Relaxed structures from a DFT study of AlEt3 adsorbed on fluorinated monoclinic HfO2(001), with 7.6 bridging F per nm²

They can include metastable forms and reference structures, such as a clean host or a free molecule. Learned potentials proposed many of the starting structures, and made any amorphous part.

A slab (AlC6F16H15Hf32O56), relaxed in r2SCAN+rVV10 with the first 28 atoms held:
126
Lattice="10.179 0 0 0 10.3684 0 0 0 31" pbc="T T F"
F 4.031 1.17 5
F 9.121 1.17 5
F 4.032 6.354 5
F 9.121 6.354 5
O 4.256 3.743 5.235
O 9.346 3.743 5.235
O 4.256 8.927 5.235
O 9.346 8.927 5.235
F 1.398 0.967 5.609
F 6.487 0.967 5.609
F 1.398 6.151 5.609
F 6.488 6.151 5.609
Hf 3.034 4.912 6.149
Hf 8.123 4.912 6.149
Hf 3.034 10.096 6.149
Hf 8.123 10.096 6.149
Hf 0.001 2.387 6.374
Hf 5.09 2.387 6.374
Hf 0.001 7.572 6.374
Hf 5.09 7.572 6.374
O 1.676 3.53 6.748
O 6.765 3.53 6.748
O 1.676 8.714 6.748
O 6.765 8.714 6.748
O 3.606 1.24 7.465
O 8.695 1.24 7.466
O 3.606 6.424 7.466
O 8.695 6.424 7.465
O 4.036 3.891 7.775
O 9.13 3.889 7.771
O 4.038 9.072 7.764
O 9.127 9.073 7.765
O 0.85 1.601 8.262
O 5.942 1.601 8.264
O 0.854 6.782 8.267
O 5.937 6.786 8.272
Hf 2.455 2.78 8.668
Hf 7.549 2.777 8.665
Hf 2.464 7.956 8.664
Hf 7.551 7.956 8.66
Hf 4.707 0.225 9.106
Hf 9.791 0.227 9.107
Hf 4.71 5.408 9.122
Hf 9.81 5.405 9.119
O 6.369 4.231 9.441
O 1.268 9.403 9.438
O 6.358 9.401 9.441
O 1.283 4.227 9.462
O 3.136 1.325 10.048
O 8.225 1.324 10.053
O 3.135 6.507 10.078
O 8.231 6.507 10.06
O 8.714 3.845 10.345
O 3.615 9.018 10.329
O 8.697 9.028 10.333
O 3.622 3.85 10.357
O 5.473 0.938 10.948
O 0.396 0.954 10.937
O 0.395 6.127 10.969
O 5.474 6.115 10.978
Hf 7.15 4.94 11.295
Hf 2.072 4.955 11.325
Hf 2.058 10.14 11.258
Hf 7.129 10.122 11.278
Hf 4.304 2.41 11.734
Hf 9.394 2.4 11.728
Hf 4.275 7.569 11.748
Hf 9.351 7.568 11.722
O 0.861 3.533 12.105
O 5.963 3.509 12.08
O 5.897 8.733 12.118
O 0.794 8.762 12.104
O 2.718 1.294 12.625
O 7.813 1.276 12.628
O 2.679 6.492 12.704
O 7.777 6.465 12.651
O 8.277 3.943 12.938
O 3.144 9.137 12.879
O 8.234 9.113 12.911
O 3.201 3.967 12.967
O 5.086 1.63 13.638
O 10.165 1.634 13.641
O 10.108 6.865 13.64
O 5.011 6.868 13.696
Hf 1.618 7.989 13.926
Hf 6.789 2.736 13.984
Hf 1.68 2.753 13.988
Hf 6.741 7.955 14.01
Hf 8.81 0.249 14.246
Hf 3.726 0.261 14.234
Hf 8.795 5.453 14.319
Hf 3.747 5.458 14.429
F 5.383 4.144 14.627
F 0.274 4.174 14.7
F 0.288 9.408 14.762
F 5.378 9.41 14.765
O 2.499 1.398 15.169
O 7.591 1.398 15.178
O 2.278 6.605 15.236
O 7.488 6.582 15.182
F 2.743 9.118 15.309
F 2.676 3.943 15.396
F 7.792 3.962 15.398
F 7.844 9.141 15.38
H 5.409 5.837 16.133
H 10.078 6.254 16.127
C 4.548 5.697 16.807
H 4.511 3.507 16.961
Al 2.593 6.442 17.049
H 9.125 5.162 17.188
C 9.967 5.861 17.16
H 4.398 9.104 17.172
H 1.215 4.237 17.292
H 4.781 6.532 17.488
C 4.753 4.377 17.573
C 1.116 5.263 17.652
H 9.661 6.743 17.727
H 1.852 8.783 17.662
H 5.782 4.266 17.925
C 2.642 8.136 18.066
C 3.949 8.933 18.155
H 4.098 4.326 18.447
H 3.816 9.913 18.623
H 1.07 5.2 18.744
H 4.701 8.405 18.748
H 2.304 7.896 19.083

A slab (AlC6F16H15Hf32O56), relaxed in r2SCAN+rVV10 with the first 28 atoms held:
126
Lattice="10.179 0 0 0 10.3684 0 0 0 31" pbc="T T F"
F 4.031 1.17 5
F 9.121 1.17 5
F 4.032 6.354 5
F 9.121 6.354 5
O 4.256 3.743 5.235
O 9.346 3.743 5.235
O 4.256 8.927 5.235
O 9.346 8.927 5.235
F 1.398 0.967 5.609
F 6.487 0.967 5.609
F 1.398 6.151 5.609
F 6.488 6.151 5.609
Hf 3.034 4.912 6.149
Hf 8.123 4.912 6.149
Hf 3.034 10.096 6.149
Hf 8.123 10.096 6.149
Hf 0.001 2.387 6.374
Hf 5.09 2.387 6.374
Hf 0.001 7.572 6.374
Hf 5.09 7.572 6.374
O 1.676 3.53 6.748
O 6.765 3.53 6.748
O 1.676 8.714 6.748
O 6.765 8.714 6.748
O 3.606 1.24 7.465
O 8.695 1.24 7.466
O 3.606 6.424 7.466
O 8.695 6.424 7.465
O 4.038 3.888 7.766
O 9.128 3.887 7.764
O 4.041 9.073 7.771
O 9.125 9.075 7.775
O 0.848 1.601 8.271
O 5.944 1.597 8.267
O 0.852 6.785 8.263
O 5.94 6.786 8.262
Hf 2.462 2.772 8.66
Hf 7.554 2.772 8.664
Hf 2.46 7.961 8.665
Hf 7.544 7.964 8.668
Hf 4.721 0.221 9.12
Hf 9.799 0.224 9.122
Hf 4.702 5.411 9.107
Hf 9.796 5.409 9.105
O 1.267 4.215 9.443
O 6.357 4.218 9.438
O 1.28 9.416 9.441
O 6.373 9.411 9.462
O 8.226 6.508 10.048
O 3.142 1.323 10.06
O 8.225 1.322 10.077
O 3.135 6.508 10.053
O 3.607 3.844 10.335
O 8.704 3.834 10.33
O 3.625 9.029 10.345
O 8.711 9.034 10.357
O 0.384 6.122 10.947
O 5.487 6.139 10.936
O 0.386 0.933 10.977
O 5.485 0.944 10.968
Hf 2.039 4.937 11.279
Hf 7.147 4.956 11.258
Hf 2.061 10.124 11.295
Hf 7.162 10.14 11.325
Hf 4.262 2.383 11.723
Hf 9.364 2.384 11.749
Hf 4.305 7.585 11.727
Hf 9.393 7.593 11.734
O 0.804 3.553 12.124
O 5.883 3.579 12.105
O 0.874 8.692 12.079
O 5.949 8.718 12.106
O 2.724 6.46 12.627
O 7.808 6.477 12.625
O 2.688 1.281 12.651
O 7.77 1.307 12.703
O 3.143 3.928 12.913
O 8.233 3.951 12.881
O 3.188 9.127 12.937
O 8.291 9.149 12.967
O 5.021 1.679 13.639
O 0 6.81 13.636
O 5.077 6.816 13.64
O 10.102 1.681 13.696
Hf 6.707 2.808 13.927
Hf 1.649 2.772 14.014
Hf 1.701 7.92 13.983
Hf 6.769 7.938 13.988
Hf 3.721 5.433 14.245
Hf 8.816 5.444 14.235
Hf 3.705 0.27 14.318
Hf 8.839 0.271 14.428
F 0.293 9.325 14.622
F 5.358 9.355 14.703
F 0.279 4.218 14.781
F 5.372 4.221 14.763
O 2.403 1.402 15.183
O 7.376 1.425 15.233
O 2.504 6.585 15.179
O 7.595 6.588 15.169
F 7.821 3.943 15.313
F 2.75 3.962 15.382
F 2.7 9.15 15.398
F 7.753 9.134 15.395
H 5.002 1.069 16.131
H 0.335 0.632 16.152
C 9.642 0.481 16.81
H 9.601 8.655 16.92
Al 7.703 1.277 17.039
C 4.894 0.694 17.171
H 4.058 10.357 17.21
H 6.333 9.452 17.326
H 9.864 1.299 17.516
C 9.824 9.514 17.555
C 6.226 0.114 17.673
H 4.581 1.583 17.723
H 8.729 3.552 17.666
H 7.008 3.601 17.912
H 0.662 9.396 17.937
C 7.888 2.96 18.047
H 9.141 9.447 18.406
H 6.18 0.062 18.766
C 8.093 2.683 19.545
H 8.973 2.056 19.729
H 7.239 2.155 19.977
H 8.234 3.597 20.129

A slab (AlC6F16H15Hf32O56), relaxed in r2SCAN+rVV10 with the first 28 atoms held:
126
Lattice="10.179 0 0 0 10.3684 0 0 0 31" pbc="T T F"
F 4.031 1.17 5
F 9.121 1.17 5
F 4.032 6.354 5
F 9.121 6.354 5
O 4.256 3.743 5.235
O 9.346 3.743 5.235
O 4.256 8.927 5.235
O 9.346 8.927 5.235
F 1.398 0.967 5.609
F 6.487 0.967 5.609
F 1.398 6.151 5.609
F 6.488 6.151 5.609
Hf 3.034 4.912 6.149
Hf 8.123 4.912 6.149
Hf 3.034 10.096 6.149
Hf 8.123 10.096 6.149
Hf 0.001 2.387 6.374
Hf 5.09 2.387 6.374
Hf 0.001 7.572 6.374
Hf 5.09 7.572 6.374
O 1.676 3.53 6.748
O 6.765 3.53 6.748
O 1.676 8.714 6.748
O 6.765 8.714 6.748
O 3.606 1.24 7.465
O 8.695 1.24 7.466
O 3.606 6.424 7.466
O 8.695 6.424 7.465
O 4.038 3.888 7.771
O 9.125 3.888 7.772
O 4.039 9.074 7.768
O 9.125 9.073 7.775
O 0.853 1.596 8.264
O 5.94 1.603 8.264
O 0.855 6.779 8.259
O 5.942 6.785 8.266
Hf 2.461 2.772 8.665
Hf 7.548 2.776 8.668
Hf 2.458 7.961 8.66
Hf 7.547 7.963 8.67
Hf 4.712 0.227 9.114
Hf 9.794 0.229 9.117
Hf 4.713 5.406 9.113
Hf 9.796 5.412 9.109
O 1.266 9.403 9.449
O 6.37 9.416 9.447
O 1.266 4.21 9.453
O 6.365 4.218 9.457
O 3.143 1.327 10.057
O 8.228 1.33 10.058
O 3.142 6.511 10.051
O 8.232 6.511 10.054
O 3.618 3.847 10.349
O 3.612 9.034 10.334
O 8.709 3.852 10.357
O 8.705 9.038 10.367
O 0.4 6.138 10.94
O 5.487 0.949 10.96
O 0.395 0.958 10.958
O 5.484 6.125 10.953
Hf 2.046 4.936 11.287
Hf 7.15 4.951 11.305
Hf 2.049 10.129 11.287
Hf 7.15 10.14 11.302
Hf 4.297 2.399 11.739
Hf 9.386 2.412 11.741
Hf 4.277 7.577 11.706
Hf 9.388 7.572 11.738
O 0.831 3.56 12.141
O 5.927 3.555 12.131
O 0.829 8.74 12.116
O 5.919 8.725 12.081
O 2.712 1.276 12.644
O 7.82 1.305 12.646
O 2.705 6.456 12.63
O 7.803 6.485 12.636
O 3.165 3.925 12.932
O 3.171 9.11 12.919
O 8.264 3.964 12.96
O 8.231 9.145 12.983
O 5.038 6.847 13.62
O 10.157 6.817 13.625
O 5.055 1.669 13.66
O 10.153 1.663 13.677
Hf 1.674 2.773 14.034
Hf 6.759 2.771 14.019
Hf 1.679 7.932 13.999
Hf 6.713 7.934 13.961
Hf 3.72 0.261 14.262
Hf 8.834 0.287 14.302
Hf 3.723 5.436 14.26
Hf 8.813 5.46 14.341
F 0.291 9.346 14.712
F 5.432 9.427 14.727
F 0.298 4.199 14.786
F 5.391 4.232 14.764
O 7.433 6.561 15.131
O 7.483 1.348 15.168
O 2.493 1.415 15.187
O 2.498 6.595 15.175
F 7.846 3.935 15.423
F 2.756 3.979 15.404
F 2.751 9.156 15.383
F 7.936 9.072 15.511
H 9.861 6.972 15.975
H 9.572 0.988 16.392
H 0.756 10.31 16.873
C 9.518 6.848 17.022
H 5.872 7.537 17.021
H 8.934 5.917 17.082
H 5.765 10.15 17.222
C 10.081 0.5 17.254
Al 8.257 8.395 17.318
H 1.235 5.923 17.656
H 0.296 1.366 17.796
H 1.179 7.669 17.848
C 6.36 8.123 17.814
C 0.579 6.758 17.915
C 5.587 9.434 18.033
H 4.505 9.282 18.107
C 9.105 10.027 18.076
H 8.301 0.311 18.438
H 6.258 7.49 18.705
H 0.29 6.641 18.962
H 9.636 9.709 18.984
H 5.906 9.932 18.951
